Relaxed structures: P-6m2 WN(0001) on Fm-3m Na2Te(111)

13 cells of WN(0001) on 4 of Na2Te(111), with [2-750] along [10-1]; the film is strained by −0.4% and −0.4% in the plane and +0.4% along its normal. The learned potential PET-MAD placed the film on the substrate, for up to three pairs of terminations. DFT then relaxed up to 6 Å on each side of the interface, with the rest of the substrate held and the rest of the film rigid, and the same atoms of each slab alone.

The interface (52 N, 40 Na, 20 Te and 52 W atoms), relaxed in r2SCAN+rVV10:
164
Lattice="10.2155 0 0 -5.1078 8.8469 0 0 0 44.8" pbc="T T F"
Na 2.556 1.477 7.076
Na 7.664 1.477 7.076
Na 0.002 5.901 7.076
Na 5.11 5.901 7.076
Te 0.004 2.951 7.945
Te 5.112 2.951 7.945
Te -2.55 7.375 7.945
Te 2.558 7.375 7.945
Na 0.007 0.006 9.046
Na 5.115 0.006 9.046
Na -2.547 4.429 9.046
Na 2.561 4.429 9.046
Na -0.004 2.945 11.108
Na 5.103 2.945 11.108
Na -2.558 7.369 11.108
Na 2.549 7.369 11.108
Te 0 0 12.157
Te 5.108 0 12.157
Te -2.554 4.423 12.157
Te 2.554 4.423 12.157
Na 2.554 1.474 13.199
Na 7.662 1.474 13.199
Na 0 5.898 13.199
Na 5.108 5.898 13.199
Na 0 0 15.284
Na 5.108 0 15.284
Na -2.554 4.423 15.284
Na 2.554 4.423 15.284
Te 2.554 1.474 16.327
Te 7.662 1.474 16.327
Te 0 5.898 16.327
Te 5.108 5.898 16.327
Na 0 2.949 17.37
Na 5.108 2.949 17.37
Na -2.554 7.372 17.37
Na 2.554 7.372 17.37
Na 2.554 1.474 19.455
Na 7.662 1.474 19.455
Na 0 5.898 19.455
Na 5.108 5.898 19.455
Te 0 2.949 20.497
Te 5.108 2.949 20.497
Te -2.554 7.372 20.497
Te 2.554 7.372 20.497
Na 5.106 0.005 21.532
Na -2.549 4.422 21.541
Na 2.552 4.422 21.55
Na 5.105 8.844 21.549
Na 0.014 2.952 23.73
Na 5.083 2.973 23.716
Na -2.558 7.372 23.729
Na 2.537 7.353 23.715
Te 5.097 0.015 24.634
Te -2.546 4.433 24.663
Te 2.541 4.423 24.66
Te 5.114 8.818 24.68
Na 7.672 1.467 25.699
Na 2.591 1.458 25.99
Na -0.011 5.935 25.979
Na 5.087 5.865 25.981
N 2.087 0.133 27.959
N 4.836 0.809 27.955
N 7.587 1.493 27.975
N 0.125 2.168 27.964
N 2.868 2.855 27.96
N 5.626 3.539 27.963
N -1.845 4.217 27.955
N 0.914 4.898 27.962
N 3.662 5.571 27.958
N 6.41 6.254 27.961
N -1.053 6.936 27.96
N 1.688 7.616 27.963
N 4.449 8.3 27.955
W 6.413 0.353 29.124
W 9.172 1.036 29.128
W 1.698 1.719 29.143
W 4.455 2.4 29.111
W 7.202 3.084 29.126
W -0.262 3.757 29.112
W 2.49 4.44 29.117
W 5.239 5.117 29.147
W -2.228 5.8 29.118
W 0.526 6.484 29.146
W 3.273 7.164 29.11
W -4.191 7.846 29.114
W -1.439 8.522 29.121
N 2.092 0.133 30.616
N 4.84 0.816 30.617
N 7.591 1.494 30.616
N 0.124 2.179 30.621
N 2.88 2.857 30.616
N 5.627 3.533 30.622
N -1.836 4.218 30.618
N 0.912 4.895 30.617
N 3.661 5.582 30.616
N 6.413 6.26 30.616
N -1.053 6.94 30.617
N 1.702 7.621 30.621
N 4.449 8.299 30.618
W 6.411 0.36 32.017
W 9.16 1.039 32.018
W 1.697 1.719 32.02
W 4.445 2.4 32.019
W 7.198 3.08 32.018
W -0.268 3.764 32.019
W 2.482 4.442 32.015
W 5.232 5.123 32.021
W -2.234 5.802 32.017
W 0.516 6.483 32.021
W 3.269 7.164 32.018
W -4.198 7.846 32.016
W -1.446 8.526 32.017
N 2.089 0.126 33.456
N 4.84 0.806 33.456
N 7.59 1.487 33.456
N 0.125 2.168 33.456
N 2.875 2.848 33.456
N 5.625 3.529 33.456
N -1.84 4.209 33.456
N 0.911 4.89 33.456
N 3.661 5.57 33.456
N 6.411 6.251 33.456
N -1.054 6.931 33.456
N 1.696 7.612 33.456
N 4.447 8.292 33.456
W 6.413 0.358 34.908
W 9.163 1.039 34.908
W 1.698 1.719 34.908
W 4.448 2.4 34.908
W 7.198 3.081 34.908
W -0.267 3.761 34.908
W 2.483 4.442 34.908
W 5.234 5.122 34.908
W -2.231 5.803 34.908
W 0.519 6.483 34.908
W 3.269 7.164 34.908
W -4.196 7.844 34.908
W -1.446 8.525 34.908
N 2.09 0.13 36.29
N 4.84 0.811 36.29
N 7.59 1.491 36.29
N 0.125 2.172 36.29
N 2.875 2.852 36.29
N 5.626 3.533 36.29
N -1.839 4.213 36.29
N 0.911 4.894 36.29
N 3.661 5.574 36.29
N 6.412 6.255 36.29
N -1.054 6.935 36.29
N 1.697 7.616 36.29
N 4.447 8.296 36.29
W 6.41 0.357 37.719
W 9.16 1.037 37.719
W 1.695 1.718 37.719
W 4.445 2.398 37.719
W 7.196 3.079 37.719
W -0.27 3.759 37.719
W 2.481 4.44 37.719
W 5.231 5.12 37.719
W -2.234 5.801 37.719
W 0.516 6.481 37.719
W 3.267 7.162 37.719
W -4.199 7.842 37.719
W -1.448 8.523 37.719

The strained slab of P-6m2 WN(0001) alone (52 N and 52 W atoms), relaxed in r2SCAN+rVV10:
104
Lattice="10.2155 0 0 -5.1078 8.8469 0 0 0 23.04" pbc="T T F"
N 2.079 0.127 6.644
N 4.829 0.807 6.644
N 7.58 1.488 6.644
N 0.115 2.168 6.644
N 2.865 2.849 6.644
N 5.615 3.529 6.644
N -1.85 4.21 6.644
N 0.9 4.89 6.644
N 3.651 5.571 6.644
N 6.401 6.252 6.644
N -1.064 6.932 6.644
N 1.686 7.612 6.644
N 4.437 8.293 6.644
W 6.416 0.354 7.773
W 9.167 1.035 7.773
W 1.701 1.715 7.773
W 4.452 2.396 7.773
W 7.202 3.076 7.773
W -0.263 3.757 7.773
W 2.487 4.437 7.773
W 5.238 5.118 7.773
W -2.228 5.799 7.773
W 0.523 6.479 7.773
W 3.273 7.16 7.773
W -4.192 7.84 7.773
W -1.442 8.521 7.773
N 2.092 0.134 9.296
N 4.842 0.815 9.296
N 7.592 1.496 9.296
N 0.127 2.176 9.296
N 2.877 2.857 9.296
N 5.628 3.537 9.296
N -1.837 4.218 9.296
N 0.913 4.898 9.296
N 3.663 5.579 9.296
N 6.413 6.259 9.296
N -1.052 6.94 9.296
N 1.699 7.62 9.296
N 4.449 8.301 9.296
W 6.409 0.36 10.686
W 9.16 1.04 10.686
W 1.695 1.721 10.686
W 4.445 2.402 10.686
W 7.195 3.082 10.686
W -0.27 3.763 10.686
W 2.48 4.443 10.686
W 5.231 5.124 10.686
W -2.235 5.804 10.686
W 0.516 6.485 10.686
W 3.266 7.165 10.686
W -4.199 7.846 10.686
W -1.449 8.526 10.686
N 2.086 0.128 12.126
N 4.837 0.808 12.126
N 7.587 1.489 12.126
N 0.122 2.17 12.126
N 2.872 2.85 12.126
N 5.622 3.531 12.126
N -1.843 4.211 12.126
N 0.908 4.892 12.126
N 3.658 5.572 12.126
N 6.408 6.253 12.126
N -1.057 6.933 12.126
N 1.693 7.614 12.126
N 4.444 8.294 12.126
W 6.41 0.36 13.578
W 9.16 1.041 13.578
W 1.695 1.722 13.578
W 4.445 2.402 13.578
W 7.195 3.083 13.578
W -0.27 3.763 13.578
W 2.48 4.444 13.578
W 5.231 5.124 13.578
W -2.234 5.805 13.578
W 0.516 6.485 13.578
W 3.266 7.166 13.578
W -4.199 7.846 13.578
W -1.449 8.527 13.578
N 2.087 0.132 14.96
N 4.837 0.813 14.96
N 7.587 1.493 14.96
N 0.122 2.174 14.96
N 2.872 2.854 14.96
N 5.623 3.535 14.96
N -1.843 4.215 14.96
N 0.908 4.896 14.96
N 3.658 5.576 14.96
N 6.408 6.257 14.96
N -1.057 6.937 14.96
N 1.694 7.618 14.96
N 4.444 8.299 14.96
W 6.407 0.359 16.389
W 9.157 1.039 16.389
W 1.692 1.72 16.389
W 4.442 2.4 16.389
W 7.193 3.081 16.389
W -0.273 3.761 16.389
W 2.478 4.442 16.389
W 5.228 5.122 16.389
W -2.237 5.803 16.389
W 0.513 6.483 16.389
W 3.264 7.164 16.389
W -4.202 7.844 16.389
W -1.451 8.525 16.389

The interface (52 N, 40 Na, 20 Te and 52 W atoms), relaxed in r2SCAN+rVV10:
164
Lattice="10.2155 0 0 -5.1078 8.8469 0 0 0 44.8" pbc="T T F"
Na 2.556 1.477 6.641
Na 7.664 1.477 6.641
Na 0.002 5.901 6.641
Na 5.11 5.901 6.641
Te 0.004 2.951 7.51
Te 5.112 2.951 7.51
Te -2.55 7.375 7.51
Te 2.558 7.375 7.51
Na 0.007 0.006 8.61
Na 5.115 0.006 8.61
Na -2.547 4.429 8.61
Na 2.561 4.429 8.61
Na -0.004 2.945 10.672
Na 5.103 2.945 10.672
Na -2.558 7.369 10.672
Na 2.549 7.369 10.672
Te 0 0 11.721
Te 5.108 0 11.721
Te -2.554 4.423 11.721
Te 2.554 4.423 11.721
Na 2.554 1.474 12.764
Na 7.662 1.474 12.764
Na 0 5.898 12.764
Na 5.108 5.898 12.764
Na 0 0 14.849
Na 5.108 0 14.849
Na -2.554 4.423 14.849
Na 2.554 4.423 14.849
Te 2.554 1.474 15.892
Te 7.662 1.474 15.892
Te 0 5.898 15.892
Te 5.108 5.898 15.892
Na 0 2.949 16.934
Na 5.108 2.949 16.934
Na -2.554 7.372 16.934
Na 2.554 7.372 16.934
Na 2.554 1.474 19.02
Na 7.662 1.474 19.02
Na 0 5.898 19.02
Na 5.108 5.898 19.02
Te 0 2.949 20.062
Te 5.108 2.949 20.062
Te -2.554 7.372 20.062
Te 2.554 7.372 20.062
Na 5.117 0 20.911
Na 0.019 0.069 20.945
Na -2.511 4.362 20.913
Na 2.43 4.428 21.073
Na 4.756 2.927 22.997
Na 2.542 7.412 23.147
Na -2.229 7.106 23.441
Te 5.145 0.109 23.85
Te 2.5 4.509 24.043
Na 0.26 3.058 25.548
Na 3.165 1.578 25.63
Na 6.819 1.758 25.707
Na 4.771 5.626 25.731
Na 0.742 6.609 25.692
Te 9.455 0.055 26.098
Te -2.122 4.986 26.073
W 7.837 0.581 28.382
W 0.392 1.296 28.354
W -1.631 3.344 28.382
W 6.646 5.381 28.394
W -0.825 6.058 28.374
W 4.693 7.404 28.403
W -0.044 8.763 28.415
W 3.137 1.972 28.512
W 5.808 2.633 28.482
W 1.178 4.023 28.463
W 3.867 4.64 28.493
W 1.938 6.694 28.505
W -2.733 8.131 28.472
N 9.013 1.744 29.825
N -0.448 4.468 29.847
N 3.522 0.365 29.899
N 6.288 1.034 29.867
N 1.51 2.403 29.89
N 4.301 3.109 29.943
N 7.056 3.796 29.858
N 2.326 5.132 29.93
N 5.09 5.838 29.866
N -2.395 6.48 29.859
N 0.338 7.176 29.861
N 3.145 7.888 29.879
N -4.377 8.557 29.864
W 7.838 0.612 31.292
W 0.347 1.286 31.283
W 3.096 1.964 31.308
W 5.891 2.629 31.284
W -1.601 3.335 31.283
W 1.131 3.988 31.285
W 3.908 4.707 31.308
W 6.643 5.371 31.292
W -0.817 6.045 31.295
W 1.921 6.741 31.285
W 4.698 7.417 31.294
W -2.79 8.082 31.281
W -0.014 8.769 31.279
N 3.505 0.371 32.74
N 6.262 1.057 32.74
N 9.009 1.742 32.742
N 1.542 2.418 32.749
N 4.301 3.098 32.742
N 7.043 3.775 32.747
N -0.417 4.457 32.742
N 2.324 5.146 32.738
N 5.084 5.824 32.736
N -2.386 6.502 32.744
N 0.369 7.185 32.74
N 3.112 7.86 32.746
N -4.343 8.541 32.743
W 7.835 0.607 34.181
W 0.37 1.287 34.181
W 3.12 1.968 34.181
W 5.87 2.648 34.181
W -1.595 3.329 34.181
W 1.156 4.009 34.181
W 3.906 4.69 34.181
W 6.656 5.37 34.181
W -0.809 6.051 34.181
W 1.941 6.731 34.181
W 4.692 7.412 34.181
W -2.773 8.092 34.181
W -0.023 8.773 34.181
N 3.513 0.381 35.557
N 6.263 1.061 35.557
N 9.014 1.742 35.557
N 1.549 2.422 35.557
N 4.299 3.103 35.557
N 7.049 3.783 35.557
N -0.416 4.464 35.557
N 2.334 5.144 35.557
N 5.085 5.825 35.557
N -2.38 6.505 35.557
N 0.37 7.186 35.557
N 3.12 7.867 35.557
N -4.345 8.547 35.557
W 7.836 0.609 37.093
W 0.37 1.29 37.093
W 3.121 1.97 37.093
W 5.871 2.651 37.093
W -1.594 3.331 37.093
W 1.156 4.012 37.093
W 3.907 4.692 37.093
W 6.657 5.373 37.093
W -0.808 6.053 37.093
W 1.942 6.734 37.093
W 4.692 7.414 37.093
W -2.773 8.095 37.093
W -0.023 8.775 37.093
N 3.512 0.383 38.228
N 6.262 1.063 38.228
N 9.013 1.744 38.228
N 1.548 2.425 38.228
N 4.298 3.105 38.228
N 7.048 3.785 38.228
N -0.417 4.466 38.228
N 2.333 5.147 38.228
N 5.084 5.827 38.228
N -2.381 6.508 38.228
N 0.369 7.188 38.228
N 3.119 7.869 38.228
N -4.346 8.549 38.228

The strained slab of P-6m2 WN(0001) alone (52 N and 52 W atoms), relaxed in r2SCAN+rVV10:
104
Lattice="10.2155 0 0 -5.1078 8.8469 0 0 0 23.04" pbc="T T F"
W 7.819 0.632 6.603
W 0.354 1.312 6.603
W 3.105 1.992 6.603
W 5.855 2.673 6.603
W -1.61 3.354 6.603
W 1.14 4.034 6.603
W 3.89 4.715 6.603
W 6.641 5.395 6.603
W -0.825 6.076 6.603
W 1.926 6.756 6.603
W 4.676 7.437 6.603
W -2.789 8.117 6.603
W -0.039 8.798 6.603
N 3.503 0.405 8.031
N 6.253 1.085 8.031
N 9.003 1.766 8.031
N 1.538 2.446 8.031
N 4.288 3.127 8.031
N 7.039 3.807 8.031
N -0.426 4.488 8.031
N 2.324 5.168 8.031
N 5.074 5.849 8.031
N -2.391 6.53 8.031
N 0.359 7.21 8.031
N 3.11 7.891 8.031
N -4.355 8.571 8.031
W 7.816 0.632 9.451
W 0.351 1.312 9.451
W 3.102 1.993 9.451
W 5.852 2.673 9.451
W -1.613 3.354 9.451
W 1.137 4.034 9.451
W 3.887 4.715 9.451
W 6.638 5.395 9.451
W -0.827 6.076 9.451
W 1.923 6.756 9.451
W 4.673 7.437 9.451
W -2.792 8.117 9.451
W -0.042 8.798 9.451
N 3.5 0.401 10.906
N 6.25 1.081 10.906
N 9.001 1.762 10.906
N 1.535 2.442 10.906
N 4.286 3.123 10.906
N 7.036 3.803 10.906
N -0.429 4.484 10.906
N 2.321 5.164 10.906
N 5.071 5.845 10.906
N -2.394 6.525 10.906
N 0.356 7.206 10.906
N 3.107 7.886 10.906
N -4.358 8.567 10.906
W 7.821 0.63 12.344
W 0.356 1.311 12.344
W 3.106 1.992 12.344
W 5.856 2.672 12.344
W -1.609 3.353 12.344
W 1.141 4.033 12.344
W 3.892 4.714 12.344
W 6.642 5.394 12.344
W -0.823 6.075 12.344
W 1.927 6.755 12.344
W 4.677 7.436 12.344
W -2.788 8.116 12.344
W -0.037 8.797 12.344
N 3.499 0.404 13.721
N 6.249 1.085 13.721
N 8.999 1.765 13.721
N 1.534 2.446 13.721
N 4.285 3.127 13.721
N 7.035 3.807 13.721
N -0.43 4.488 13.721
N 2.32 5.168 13.721
N 5.071 5.849 13.721
N -2.395 6.529 13.721
N 0.356 7.21 13.721
N 3.106 7.89 13.721
N -4.359 8.571 13.721
W 7.821 0.633 15.256
W 0.356 1.313 15.256
W 3.106 1.994 15.256
W 5.857 2.674 15.256
W -1.608 3.355 15.256
W 1.142 4.035 15.256
W 3.892 4.716 15.256
W 6.643 5.397 15.256
W -0.823 6.077 15.256
W 1.928 6.758 15.256
W 4.678 7.438 15.256
W -2.787 8.119 15.256
W -0.037 8.799 15.256
N 3.498 0.407 16.391
N 6.248 1.087 16.391
N 8.998 1.768 16.391
N 1.533 2.448 16.391
N 4.284 3.129 16.391
N 7.034 3.809 16.391
N -0.431 4.49 16.391
N 2.319 5.17 16.391
N 5.069 5.851 16.391
N -2.396 6.531 16.391
N 0.355 7.212 16.391
N 3.105 7.893 16.391
N -4.36 8.573 16.391
